Relaxed structures from a DFT study of WCl6 adsorbed on hydroxylated monoclinic HfO2(-111), with 2.3 terminal OH and 2.3 bridging OH per nm²

They can include metastable forms and reference structures, such as a clean host or a free molecule. Learned potentials proposed many of the starting structures, and made any amorphous part.

A slab (Cl6H12Hf36O78W), relaxed in r2SCAN+rVV10 with the first 45 atoms held:
133
Lattice="11.8704 0 0 -4.9449 11.0328 0 0 0 32" pbc="T T F"
H 5.751 0.775 5.004
H 0.148 4.439 5
H 6.411 8.122 5.001
O 6.536 0.742 5.556
O 0.933 4.409 5.553
O 7.196 8.091 5.554
H 7.313 2.317 5.789
H 1.708 5.995 5.787
H -3.897 9.674 5.787
O 7.827 3.063 6.194
O 2.221 6.74 6.193
O -3.384 10.418 6.194
O 10.59 0.437 6.717
O 4.985 4.115 6.717
O -0.62 7.793 6.717
O 4.18 0.523 6.891
O -1.425 4.201 6.891
O 4.84 7.878 6.891
O 1.743 1.992 7.309
Hf 9.5 2.307 7.263
O 8.008 5.67 7.308
Hf 3.895 5.984 7.263
O 2.403 9.348 7.307
Hf -1.71 9.662 7.263
Hf 6.26 0.164 7.485
O 8.253 0.694 7.528
Hf 3.756 2.563 7.468
Hf 0.655 3.841 7.484
O 2.648 4.372 7.528
Hf -1.849 6.241 7.467
Hf 6.92 7.519 7.484
O -2.957 8.05 7.527
Hf 4.416 9.918 7.467
Hf 0.508 0.409 7.787
Hf 6.774 4.087 7.787
Hf 1.168 7.764 7.787
O 5.817 2.115 8.188
O 0.213 5.793 8.187
O 6.478 9.47 8.187
O -0.555 2.245 8.378
O 5.71 5.923 8.378
O 0.104 9.6 8.378
O 8.502 3.201 8.729
O 2.897 6.879 8.728
O -2.708 10.556 8.728
O 3.698 2.782 9.44
O -1.901 6.436 9.432
O 4.358 10.109 9.435
O 6.603 0.15 9.796
O 1.02 3.832 9.795
O 7.272 7.512 9.799
O 0.207 0.29 9.942
O 6.467 3.983 9.942
O 0.859 7.654 9.94
Hf 5.472 2.001 10.327
Hf -0.097 5.645 10.295
Hf 6.14 9.334 10.291
Hf -0.261 2.283 10.53
O 4.215 0.413 10.603
O -1.379 4.087 10.601
Hf 5.991 5.961 10.58
O 4.885 7.77 10.634
Hf 0.384 9.64 10.572
O 9.629 1.665 10.653
Hf 8.515 3.466 10.732
O 4.031 5.375 10.703
Hf 2.897 7.179 10.745
O -1.601 9.031 10.667
Hf -2.686 10.862 10.742
Hf 8.348 0.121 10.98
Hf 2.788 3.794 11.027
Hf -2.833 7.457 10.964
O 1.768 1.798 11.342
O 8.049 5.452 11.323
O 2.417 9.159 11.337
O 7.232 1.95 11.501
O 1.642 5.641 11.508
O -3.983 9.297 11.542
O -1.054 6.672 11.846
O 4.548 2.994 11.893
O 5.213 10.34 11.857
O -0.3 2.536 12.553
O 6.045 6.257 12.638
O 0.336 9.877 12.607
O 8.812 3.49 12.885
O 3.193 7.245 12.925
O -2.41 10.849 12.885
O 8.02 0.004 13.059
O 2.406 3.67 13.107
O -3.187 7.308 13.064
Hf 7.786 5.296 13.412
Hf 1.449 1.679 13.472
Hf 2.087 9.06 13.486
Hf -3.613 9.291 13.66
O 5.588 1.388 13.818
Hf 7.564 1.917 13.826
O -0.009 5.066 13.751
Hf 1.976 5.607 13.817
Hf -1.117 6.876 13.81
Hf 5.146 10.584 13.813
O 6.29 8.723 13.859
O 0.251 0.071 13.984
Hf 4.474 3.232 13.968
Hf -1.253 3.451 14.032
O 6.541 3.796 14.014
O 0.881 7.449 14.002
Hf 4.913 7.194 14.057
Hf -0.641 10.851 14.155
O 4.082 5.302 14.302
O 3.2 1.628 14.442
O 9.671 1.56 14.405
O -1.677 8.889 14.419
O -2.337 5.286 14.512
O 3.906 9.073 14.512
O 0.416 2.701 15.081
O 1.141 10.029 15.084
O 7.065 6.431 15.225
H 0.946 3.443 15.481
H 1.657 10.78 15.485
O 7.367 1.262 15.742
O 1.758 4.982 15.718
H 8.182 1.214 16.249
H 2.55 4.794 16.239
O 4.02 0.131 16.358
Cl 7.723 9.105 16.439
H 4.072 1.099 16.564
Cl 4.468 3.184 16.567
Cl 4.893 7.211 16.736
H -0.275 10.71 16.906
W 7.297 6.776 16.958
Cl -2.311 6.666 17.19
Cl 7.084 4.63 17.55
Cl 6.871 7.496 19.109

A slab (Cl6H12Hf36O78W), relaxed in r2SCAN+rVV10 with the first 45 atoms held:
133
Lattice="11.8704 0 0 -4.9449 11.0328 0 0 0 32" pbc="T T F"
H 5.751 0.775 5.004
H 0.148 4.439 5
H 6.411 8.122 5.001
O 6.536 0.742 5.556
O 0.933 4.409 5.553
O 7.196 8.091 5.554
H 7.313 2.317 5.789
H 1.708 5.995 5.787
H -3.897 9.674 5.787
O 7.827 3.063 6.194
O 2.221 6.74 6.193
O -3.384 10.418 6.194
O 10.59 0.437 6.717
O 4.985 4.115 6.717
O -0.62 7.793 6.717
O 4.18 0.523 6.891
O -1.425 4.201 6.891
O 4.84 7.878 6.891
O 1.743 1.992 7.309
Hf 9.5 2.307 7.263
O 8.008 5.67 7.308
Hf 3.895 5.984 7.263
O 2.403 9.348 7.307
Hf -1.71 9.662 7.263
Hf 6.26 0.164 7.485
O 8.253 0.694 7.528
Hf 3.756 2.563 7.468
Hf 0.655 3.841 7.484
O 2.648 4.372 7.528
Hf -1.849 6.241 7.467
Hf 6.92 7.519 7.484
O -2.957 8.05 7.527
Hf 4.416 9.918 7.467
Hf 0.508 0.409 7.787
Hf 6.774 4.087 7.787
Hf 1.168 7.764 7.787
O 5.817 2.115 8.188
O 0.213 5.793 8.187
O 6.478 9.47 8.187
O -0.555 2.245 8.378
O 5.71 5.923 8.378
O 0.104 9.6 8.378
O 8.502 3.201 8.729
O 2.897 6.879 8.728
O -2.708 10.556 8.728
O 3.694 2.755 9.427
O -1.906 6.438 9.431
O 4.354 10.11 9.433
O 6.604 0.138 9.79
O 1.013 3.814 9.782
O 7.276 7.517 9.806
O 0.206 0.286 9.938
O 6.474 3.991 9.944
O 0.861 7.66 9.939
Hf 5.497 1.979 10.285
Hf -0.099 5.641 10.278
Hf 6.14 9.334 10.291
Hf -0.27 2.265 10.541
O 4.223 0.409 10.628
O -1.372 4.082 10.606
Hf 5.993 5.97 10.608
O 4.882 7.772 10.615
Hf 0.383 9.63 10.581
O 9.626 1.673 10.661
Hf 8.513 3.495 10.746
O 4.027 5.369 10.694
O -1.6 9.026 10.68
Hf -2.685 10.845 10.747
Hf 2.909 7.183 10.76
Hf 8.353 0.124 10.976
Hf 2.76 3.805 10.966
Hf -2.846 7.452 10.98
O 1.778 1.766 11.351
O 8.054 5.475 11.356
O 2.406 9.155 11.368
O 7.235 1.959 11.48
O 1.641 5.643 11.48
O -3.989 9.312 11.553
O 4.556 3.013 11.809
O -1.049 6.652 11.818
O 5.207 10.343 11.845
O -0.294 2.495 12.565
O 6.032 6.275 12.636
O 0.314 9.857 12.63
O 8.813 3.498 12.903
O 8.018 0.018 13.05
O 2.389 3.652 13.024
O 3.205 7.222 12.963
O -2.37 10.824 12.974
O -3.115 7.358 13.099
Hf 1.478 1.691 13.489
Hf 7.731 5.343 13.496
Hf 2.1 9.033 13.51
O 5.611 1.39 13.718
O 0.012 5.006 13.668
Hf -3.678 9.295 13.712
Hf 7.604 1.926 13.81
Hf 4.501 3.247 13.759
Hf 2.025 5.588 13.792
Hf -1.061 6.747 13.768
Hf 5.13 10.601 13.801
O 0.241 0.101 13.943
O 6.274 8.771 13.887
Hf -1.256 3.427 14.038
O 6.529 3.757 13.994
O 0.888 7.409 14.003
Hf -0.572 10.937 14.132
O 4.077 5.188 14.233
Hf 4.949 7.183 14.232
O 9.664 1.565 14.429
O 3.276 1.743 14.49
O -1.529 8.825 14.521
O 3.903 9.117 14.494
O -2.314 5.271 14.557
O 0.442 2.699 15.08
O 6.802 6.365 15.068
O 1.104 10.064 15.092
H 0.965 3.439 15.495
H -1.446 8.735 15.488
H 1.619 10.767 15.562
O 7.299 1.354 15.732
O 1.714 4.977 15.685
O -3.721 9.273 15.884
H 6.776 6.102 15.993
H 8.055 1.332 16.325
H 2.413 5.145 16.328
Cl 4.259 7.028 16.598
Cl -1.455 10.914 16.763
Cl -1.808 7.708 17.463
W -3.353 9.507 17.59
Cl 0.293 0.344 17.699
Cl 6.966 8.142 18.453
Cl -2.416 10.037 19.644

A slab (Cl6H12Hf36O78W), relaxed in r2SCAN+rVV10 with the first 45 atoms held:
133
Lattice="11.8704 0 0 -4.9449 11.0328 0 0 0 32" pbc="T T F"
H 5.751 0.775 5.004
H 0.148 4.439 5
H 6.411 8.122 5.001
O 6.536 0.742 5.556
O 0.933 4.409 5.553
O 7.196 8.091 5.554
H 7.313 2.317 5.789
H 1.708 5.995 5.787
H -3.897 9.674 5.787
O 7.827 3.063 6.194
O 2.221 6.74 6.193
O -3.384 10.418 6.194
O 10.59 0.437 6.717
O 4.985 4.115 6.717
O -0.62 7.793 6.717
O 4.18 0.523 6.891
O -1.425 4.201 6.891
O 4.84 7.878 6.891
O 1.743 1.992 7.309
Hf 9.5 2.307 7.263
O 8.008 5.67 7.308
Hf 3.895 5.984 7.263
O 2.403 9.348 7.307
Hf -1.71 9.662 7.263
Hf 6.26 0.164 7.485
O 8.253 0.694 7.528
Hf 3.756 2.563 7.468
Hf 0.655 3.841 7.484
O 2.648 4.372 7.528
Hf -1.849 6.241 7.467
Hf 6.92 7.519 7.484
O -2.957 8.05 7.527
Hf 4.416 9.918 7.467
Hf 0.508 0.409 7.787
Hf 6.774 4.087 7.787
Hf 1.168 7.764 7.787
O 5.817 2.115 8.188
O 0.213 5.793 8.187
O 6.478 9.47 8.187
O -0.555 2.245 8.378
O 5.71 5.923 8.378
O 0.104 9.6 8.378
O 8.502 3.201 8.729
O 2.897 6.879 8.728
O -2.708 10.556 8.728
O 3.696 2.782 9.433
O 4.37 10.135 9.432
O -1.903 6.444 9.45
O 6.614 0.15 9.772
O 1.005 3.847 9.819
O 7.29 7.504 9.806
O 0.202 0.293 9.937
O 6.46 3.985 9.941
O 0.875 7.648 9.957
Hf 5.48 1.976 10.301
Hf -0.146 5.675 10.34
Hf 6.168 9.332 10.295
Hf -0.273 2.284 10.539
Hf 0.402 9.636 10.543
O 4.219 0.403 10.588
O -1.389 4.082 10.637
Hf 5.999 5.975 10.562
O 4.877 7.783 10.57
O 9.627 1.687 10.672
Hf 8.487 3.492 10.741
O 4.012 5.369 10.693
Hf 2.922 7.199 10.746
O -1.568 9.014 10.691
Hf -2.692 10.811 10.729
Hf 8.362 0.128 10.973
Hf 2.777 3.788 10.989
Hf -2.816 7.446 11.056
O 1.779 1.776 11.304
O 2.439 9.179 11.339
O 8.021 5.469 11.362
O 7.217 1.945 11.483
O -3.969 9.292 11.522
O 1.643 5.631 11.573
O 4.513 2.967 11.865
O -1.061 6.603 11.935
O 5.229 10.373 11.851
O -0.244 2.532 12.601
O 5.978 6.312 12.576
O 0.412 9.949 12.563
O 8.779 3.463 12.869
O 3.213 7.283 12.902
O -2.412 10.887 12.87
O 8.061 0.036 13.078
O 2.363 3.603 13.112
O -3.182 7.339 13.146
Hf 1.535 1.619 13.385
Hf 7.682 5.381 13.49
Hf 2.129 9.068 13.5
Hf 1.988 5.637 13.674
O 5.586 1.408 13.776
Hf 7.551 1.934 13.82
O 6.247 8.795 13.799
Hf -3.615 9.281 13.838
Hf 5.166 10.6 13.808
Hf 4.462 3.213 13.868
O 6.483 3.782 13.94
Hf -1.368 3.485 13.959
O 0.058 5.002 13.989
O 0.933 7.439 13.954
Hf -0.6 10.822 14.043
O 0.269 0.147 14.087
Hf -1.123 6.898 14.059
Hf 4.976 7.199 14.11
O 4.01 5.256 14.154
O -1.538 8.982 14.315
O 9.705 1.635 14.483
O 9.467 5.237 14.472
O 3.917 9.105 14.544
O 3.214 1.604 14.563
O 6.688 6.386 15.077
O 1.074 10.071 15.093
O 0.436 2.713 15.305
H 7.204 7.107 15.526
H 1.586 10.799 15.529
O 7.313 1.34 15.738
H 0.955 3.475 15.652
O -3.828 8.667 15.742
O 2.08 4.934 15.903
H 0.347 2.054 16.009
H -3.031 8.46 16.25
H 8.081 1.339 16.314
Cl -1.027 6.931 16.529
Cl 4.669 3.603 16.598
Cl 4.011 6.957 16.718
W 2.877 4.951 17.486
Cl 1.879 3.012 18.221
Cl 1.4 6.232 18.574
Cl 4.321 5.066 19.312

A slab (H12Hf36O78), relaxed in r2SCAN+rVV10 with the first 45 atoms held:
126
Lattice="11.8704 0 0 -4.9449 11.0328 0 0 0 28" pbc="T T F"
H 5.751 0.775 5.004
H 0.148 4.439 5
H 6.411 8.122 5.001
O 6.536 0.742 5.556
O 0.933 4.409 5.553
O 7.196 8.091 5.554
H 7.313 2.317 5.789
H 1.708 5.995 5.787
H -3.897 9.674 5.787
O 7.827 3.063 6.194
O 2.221 6.74 6.193
O -3.384 10.418 6.194
O 10.59 0.437 6.717
O 4.985 4.115 6.717
O -0.62 7.793 6.717
O 4.18 0.523 6.891
O -1.425 4.201 6.891
O 4.84 7.878 6.891
O 1.743 1.992 7.309
Hf 9.5 2.307 7.263
O 8.008 5.67 7.308
Hf 3.895 5.984 7.263
O 2.403 9.348 7.307
Hf -1.71 9.662 7.263
Hf 6.26 0.164 7.485
O 8.253 0.694 7.528
Hf 3.756 2.563 7.468
Hf 0.655 3.841 7.484
O 2.648 4.372 7.528
Hf -1.849 6.241 7.467
Hf 6.92 7.519 7.484
O -2.957 8.05 7.527
Hf 4.416 9.918 7.467
Hf 0.508 0.409 7.787
Hf 6.774 4.087 7.787
Hf 1.168 7.764 7.787
O 5.817 2.115 8.188
O 0.213 5.793 8.187
O 6.478 9.47 8.187
O -0.555 2.245 8.378
O 5.71 5.923 8.378
O 0.104 9.6 8.378
O 8.502 3.201 8.729
O 2.897 6.879 8.728
O -2.708 10.556 8.728
O 3.697 2.755 9.441
O -1.91 6.446 9.428
O 4.365 10.108 9.431
O 6.609 0.167 9.807
O 1.011 3.815 9.794
O 7.273 7.51 9.783
O 0.202 0.299 9.939
O 6.468 3.967 9.938
O 0.86 7.66 9.947
Hf 5.473 1.978 10.288
Hf -0.107 5.663 10.289
Hf 6.164 9.326 10.296
Hf 5.994 5.954 10.543
O 4.219 0.415 10.626
Hf -0.274 2.269 10.556
O -1.377 4.089 10.592
O 4.889 7.764 10.618
Hf 0.386 9.644 10.623
O 9.604 1.682 10.671
Hf 8.529 3.525 10.727
O 4.023 5.343 10.673
Hf 2.904 7.166 10.747
O -1.58 9.043 10.705
Hf -2.693 10.852 10.771
Hf 8.374 0.089 10.961
Hf 2.751 3.793 10.993
Hf -2.851 7.478 10.981
O 8.026 5.482 11.327
O 2.443 9.142 11.332
O 1.752 1.792 11.372
O 7.228 1.962 11.541
O 1.629 5.631 11.488
O -3.966 9.316 11.505
O -1.073 6.665 11.828
O 5.217 10.357 11.841
O 4.57 2.968 11.88
O -0.344 2.486 12.597
O 5.968 6.183 12.575
O 0.421 9.939 12.647
O 8.824 3.557 12.864
O 3.199 7.185 12.912
O -2.414 10.898 12.993
O 2.408 3.683 13.055
O -3.224 7.316 13.061
O 3.1 11.008 13.053
Hf 1.456 1.681 13.521
Hf 7.742 5.382 13.498
Hf 2.116 9.012 13.484
Hf 7.589 1.956 13.599
O -0.02 5.028 13.723
O 6.246 8.743 13.702
Hf 4.507 3.252 13.839
Hf 1.972 5.589 13.807
Hf -1.123 6.876 13.79
Hf -3.603 9.281 13.808
Hf 5.146 10.543 13.808
O 0.2 0.099 14.02
O 6.556 3.781 14.01
Hf 5.005 7.149 14.03
O 0.898 7.408 13.979
O 5.692 1.445 14.092
Hf -1.281 3.472 14.06
O -1.555 8.824 14.288
Hf -0.648 10.873 14.295
O 4.053 5.244 14.43
O 9.447 1.609 14.495
O 3.253 1.779 14.505
O -2.352 5.328 14.58
O 3.929 9.002 14.568
O 0.378 2.701 15.111
O 6.683 6.399 15.09
O 1.197 9.981 15.077
H 0.896 3.442 15.523
H 7.196 7.145 15.501
O 1.676 5.002 15.733
O 7.928 8.703 15.721
H 1.361 9.889 16.016
O -1.224 10.779 16.191
H 2.46 4.946 16.285
H -3.218 8.801 16.344
H -1.123 9.953 16.669
